Relaxed structures from a DFT study of Al at the coincidence interface of Ir(111) with bcc Ta(110)

They can include metastable forms and reference structures, such as a clean host or a free molecule. Learned potentials proposed many of the starting structures, and made any amorphous part.

A slab (AlIr71Ta40), relaxed in r2SCAN with the first 22 atoms held:
112
Lattice="-4.078 7.0634 0 -6.7967 -7.0634 0 0 0 33.3" pbc="T T F"
Ta -5.884 -4.932 13.444
Ta -3.513 -3.5 13.44
Ta -6.576 -2.019 13.402
Ta -9.434 -0.747 13.437
Ta -3.997 -0.747 13.437
Ta -7.019 0.836 13.43
Ta -1.581 0.836 13.43
Ta -4.524 2.131 13.444
Ta -2.153 3.563 13.44
Ta -5.216 5.044 13.402
Ir -7.077 -4.745 15.714
Ir -8.327 -2.372 15.716
Ir -5.56 -2.445 15.664
Ir -2.89 -2.372 15.716
Ir -2.92 2.25 15.705
Ir -8.357 2.25 15.705
Ir -5.717 2.318 15.714
Ir -4.201 4.618 15.664
Ir -7.022 -0.145 15.756
Ir -1.585 -0.145 15.756
Ir -9.772 0.006 15.806
Ir -4.335 0.006 15.806
Ta -7.439 -4.192 6.504
Ta -4.983 -2.78 6.502
Ta -7.978 -1.367 6.506
Ta -2.541 -1.366 6.506
Ta -5.534 0.045 6.504
Ta -0.097 0.045 6.504
Ta -8.525 1.455 6.51
Ta -3.088 1.455 6.51
Ta -6.08 2.871 6.504
Ta -3.624 4.283 6.502
Ta -3.495 -3.487 8.745
Ta -2.136 3.576 8.745
Ta -5.939 -4.899 8.756
Ta -6.486 -2.076 8.752
Ta -9.477 -0.66 8.752
Ta -4.04 -0.66 8.753
Ta -7.023 0.751 8.756
Ta -1.586 0.751 8.755
Ta -4.579 2.165 8.756
Ta -5.127 4.987 8.753
Ta -7.417 -4.2 11.082
Ta -5.003 -2.776 11.066
Ta -7.987 -1.364 11.079
Ta -2.55 -1.364 11.079
Ta -5.527 0.041 11.103
Ta -0.09 0.041 11.102
Ta -8.524 1.461 11.088
Ta -3.087 1.462 11.087
Ta -6.058 2.864 11.082
Ta -3.644 4.287 11.066
Ir -5.673 -5.525 18.008
Ir -6.999 -3.191 17.964
Ir -4.266 -3.22 17.989
Ir -5.646 -0.862 17.995
Ir -8.397 -0.829 18.01
Ir -2.959 -0.828 18.015
Ir -7.019 1.487 17.992
Ir -4.313 1.535 18.019
Ir -1.583 1.487 17.991
Ir -2.908 3.843 17.991
Ir -5.639 3.872 17.965
Ir -4.287 6.201 17.995
Ir -7.01 -6.342 20.201
Ir -8.359 -3.98 20.198
Ir -5.647 -3.974 20.203
Ir -9.731 -1.638 20.213
Ir -7.014 -1.635 20.205
Ir -4.294 -1.639 20.204
Ir -1.575 -1.634 20.207
Ir -8.38 0.727 20.204
Ir -5.662 0.719 20.21
Ir -2.937 0.729 20.22
Ir -7.001 3.08 20.203
Ir -4.29 3.091 20.205
Ir -7.013 -4.77 22.424
Ir -8.37 -2.417 22.438
Ir -5.651 -2.416 22.432
Ir -2.93 -2.414 22.438
Ir -9.728 -0.059 22.436
Ir -7.001 -0.053 22.415
Ir -4.294 -0.065 22.435
Ir -1.58 -0.055 22.416
Ir -8.367 2.292 22.432
Ir -5.649 2.299 22.43
Ir -2.929 2.287 22.416
Ir -4.29 4.648 22.435
Ir -5.651 -5.567 24.65
Ir -7.02 -3.195 24.646
Ir -4.288 -3.201 24.64
Ir -8.381 -0.853 24.643
Ir -5.656 -0.843 24.63
Ir -2.926 -0.832 24.634
Ir -7.006 1.505 24.629
Ir -4.282 1.506 24.641
Ir -1.579 1.506 24.621
Ir -5.633 3.872 24.648
Ir -2.932 3.882 24.654
Ir -4.279 6.208 24.655
Ir -7.013 -6.303 26.813
Ir -8.345 -4.006 26.814
Ir -5.664 -3.989 26.822
Ir -1.616 -1.656 26.814
Ir -6.972 -1.631 26.808
Ir -4.294 -1.628 26.807
Ir -8.369 0.729 26.805
Ir -5.668 0.724 26.807
Ir -2.901 0.733 26.807
Ir -6.999 3.068 26.815
Ir -4.308 3.085 26.814
Al -9.732 -1.631 26.908

A slab (AlIr71Ta40), relaxed in r2SCAN with the first 22 atoms held:
112
Lattice="-4.078 7.0634 0 -6.7967 -7.0634 0 0 0 33.3" pbc="T T F"
Ta -5.884 -4.932 13.444
Ta -3.513 -3.5 13.44
Ta -6.576 -2.019 13.402
Ta -9.434 -0.747 13.437
Ta -3.997 -0.747 13.437
Ta -7.019 0.836 13.43
Ta -1.581 0.836 13.43
Ta -4.524 2.131 13.444
Ta -2.153 3.563 13.44
Ta -5.216 5.044 13.402
Ir -7.077 -4.745 15.714
Ir -8.327 -2.372 15.716
Ir -5.56 -2.445 15.664
Ir -2.89 -2.372 15.716
Ir -2.92 2.25 15.705
Ir -8.357 2.25 15.705
Ir -5.717 2.318 15.714
Ir -4.201 4.618 15.664
Ir -7.022 -0.145 15.756
Ir -1.585 -0.145 15.756
Ir -9.772 0.006 15.806
Ir -4.335 0.006 15.806
Ta -7.439 -4.192 6.504
Ta -4.983 -2.78 6.501
Ta -7.979 -1.366 6.505
Ta -2.541 -1.366 6.505
Ta -5.534 0.046 6.504
Ta -0.097 0.045 6.504
Ta -8.525 1.455 6.51
Ta -3.088 1.455 6.51
Ta -6.08 2.872 6.504
Ta -3.624 4.284 6.501
Ta -3.495 -3.487 8.745
Ta -2.136 3.576 8.744
Ta -5.939 -4.899 8.756
Ta -6.487 -2.076 8.752
Ta -9.478 -0.66 8.752
Ta -4.041 -0.66 8.752
Ta -7.023 0.752 8.756
Ta -1.586 0.752 8.755
Ta -4.58 2.165 8.756
Ta -5.127 4.987 8.753
Ta -7.416 -4.2 11.082
Ta -5.004 -2.775 11.066
Ta -7.987 -1.365 11.079
Ta -2.55 -1.364 11.079
Ta -5.527 0.041 11.103
Ta -0.089 0.041 11.102
Ta -8.524 1.462 11.087
Ta -3.087 1.462 11.087
Ta -6.058 2.864 11.081
Ta -3.644 4.287 11.066
Ir -5.675 -5.525 18.01
Ir -7.009 -3.195 17.975
Ir -4.265 -3.216 18.006
Ir -5.649 -0.864 17.989
Ir -8.399 -0.826 18.009
Ir -2.959 -0.826 18.008
Ir -7.021 1.487 17.989
Ir -4.315 1.539 18.013
Ir -1.583 1.487 17.99
Ir -2.912 3.844 17.987
Ir -5.639 3.873 17.964
Ir -4.289 6.202 17.993
Ir -7.019 -6.34 20.204
Ir -8.359 -3.98 20.196
Ir -5.651 -3.975 20.207
Ir -9.734 -1.638 20.206
Ir -7.014 -1.626 20.209
Ir -4.296 -1.639 20.201
Ir -1.578 -1.63 20.21
Ir -8.377 0.729 20.205
Ir -5.655 0.724 20.201
Ir -2.946 0.73 20.208
Ir -7.005 3.081 20.198
Ir -4.291 3.086 20.209
Ir -7.014 -4.766 22.424
Ir -8.372 -2.412 22.436
Ir -5.649 -2.414 22.434
Ir -2.933 -2.412 22.442
Ir -9.731 -0.06 22.43
Ir -7.002 -0.052 22.432
Ir -4.294 -0.055 22.432
Ir -1.585 -0.055 22.439
Ir -8.368 2.3 22.428
Ir -5.652 2.295 22.429
Ir -2.935 2.295 22.434
Ir -4.296 4.639 22.442
Ir -5.652 -5.551 24.63
Ir -7.018 -3.204 24.631
Ir -4.291 -3.196 24.63
Ir -8.361 -0.831 24.636
Ir -5.646 -0.83 24.638
Ir -2.953 -0.808 24.638
Ir -7.016 1.504 24.637
Ir -1.568 1.525 24.64
Ir -5.636 3.825 24.639
Ir -2.936 3.85 24.644
Ir -4.298 6.217 24.641
Al -4.29 1.512 24.666
Ir -7.007 -6.342 26.801
Ir -8.384 -3.983 26.809
Ir -5.654 -3.977 26.796
Ir -9.729 -1.612 26.796
Ir -7.015 -1.636 26.797
Ir -4.29 -1.611 26.794
Ir -1.583 -1.632 26.785
Ir -8.376 0.734 26.806
Ir -5.636 0.742 26.792
Ir -2.952 0.746 26.793
Ir -7.001 3.081 26.798
Ir -4.295 3.057 26.8

A slab (AlIr72Ta40), relaxed in r2SCAN with the first 22 atoms held:
113
Lattice="-4.078 7.0634 0 -6.7967 -7.0634 0 0 0 33.3" pbc="T T F"
Ta -5.884 -4.932 13.444
Ta -3.513 -3.5 13.44
Ta -6.576 -2.019 13.402
Ta -9.434 -0.747 13.437
Ta -3.997 -0.747 13.437
Ta -7.019 0.836 13.43
Ta -1.581 0.836 13.43
Ta -4.524 2.131 13.444
Ta -2.153 3.563 13.44
Ta -5.216 5.044 13.402
Ir -7.077 -4.745 15.714
Ir -8.327 -2.372 15.716
Ir -5.56 -2.445 15.664
Ir -2.89 -2.372 15.716
Ir -2.92 2.25 15.705
Ir -8.357 2.25 15.705
Ir -5.717 2.318 15.714
Ir -4.201 4.618 15.664
Ir -7.022 -0.145 15.756
Ir -1.585 -0.145 15.756
Ir -9.772 0.006 15.806
Ir -4.335 0.006 15.806
Al -5.932 -4.893 4.625
Ta -4.997 -2.789 6.441
Ta -0.082 0.061 6.44
Ta -7.568 -4.124 6.523
Ta -7.978 -1.371 6.467
Ta -2.541 -1.365 6.472
Ta -5.522 0.067 6.487
Ta -8.398 1.38 6.534
Ta -3.107 1.429 6.494
Ta -6.063 2.9 6.487
Ta -3.64 4.26 6.485
Ta -5.94 -4.899 8.748
Ta -3.495 -3.482 8.735
Ta -6.48 -2.072 8.75
Ta -9.485 -0.666 8.748
Ta -4.032 -0.664 8.739
Ta -1.588 0.745 8.746
Ta -5.136 4.991 8.739
Ta -7.004 0.737 8.797
Ta -4.58 2.164 8.771
Ta -2.157 3.588 8.786
Ta -7.41 -4.204 11.084
Ta -5.005 -2.782 11.063
Ta -7.988 -1.365 11.08
Ta -2.55 -1.365 11.074
Ta -5.517 0.033 11.103
Ta -0.088 0.048 11.098
Ta -8.531 1.467 11.09
Ta -3.084 1.466 11.091
Ta -6.061 2.859 11.085
Ta -3.656 4.297 11.066
Ir -5.674 -5.524 18.011
Ir -7 -3.19 17.967
Ir -4.269 -3.219 17.991
Ir -5.647 -0.862 17.995
Ir -8.398 -0.828 18.01
Ir -2.96 -0.828 18.01
Ir -7.021 1.488 17.994
Ir -4.315 1.54 18.011
Ir -1.583 1.488 17.994
Ir -2.909 3.844 17.991
Ir -5.64 3.873 17.966
Ir -4.287 6.202 17.995
Ir -7.016 -6.34 20.205
Ir -8.362 -3.983 20.204
Ir -5.649 -3.972 20.206
Ir -9.732 -1.636 20.206
Ir -7.015 -1.63 20.208
Ir -4.295 -1.636 20.206
Ir -1.578 -1.63 20.208
Ir -8.379 0.729 20.206
Ir -5.657 0.724 20.205
Ir -2.942 0.729 20.206
Ir -7.003 3.081 20.204
Ir -4.29 3.091 20.206
Ir -7.013 -4.766 22.427
Ir -8.371 -2.413 22.435
Ir -5.651 -2.414 22.432
Ir -2.934 -2.413 22.435
Ir -9.729 -0.058 22.431
Ir -7.011 -0.057 22.432
Ir -4.292 -0.058 22.431
Ir -1.574 -0.057 22.432
Ir -8.369 2.296 22.431
Ir -5.653 2.297 22.427
Ir -2.931 2.296 22.431
Ir -4.292 4.649 22.432
Ir -5.652 -5.551 24.639
Ir -7.01 -3.198 24.64
Ir -4.291 -3.198 24.642
Ir -8.372 -0.843 24.64
Ir -5.652 -0.843 24.641
Ir -2.934 -0.843 24.64
Ir -7.011 1.511 24.638
Ir -4.293 1.512 24.639
Ir -1.573 1.511 24.638
Ir -5.651 3.866 24.64
Ir -2.932 3.866 24.642
Ir -4.293 6.22 24.641
Ir -7.013 -6.333 26.811
Ir -8.372 -3.982 26.811
Ir -5.653 -3.981 26.811
Ir -9.732 -1.625 26.811
Ir -7.013 -1.627 26.811
Ir -4.295 -1.625 26.811
Ir -1.576 -1.627 26.811
Ir -8.37 0.727 26.81
Ir -5.653 0.73 26.811
Ir -2.932 0.727 26.81
Ir -7.012 3.081 26.811
Ir -4.294 3.082 26.811
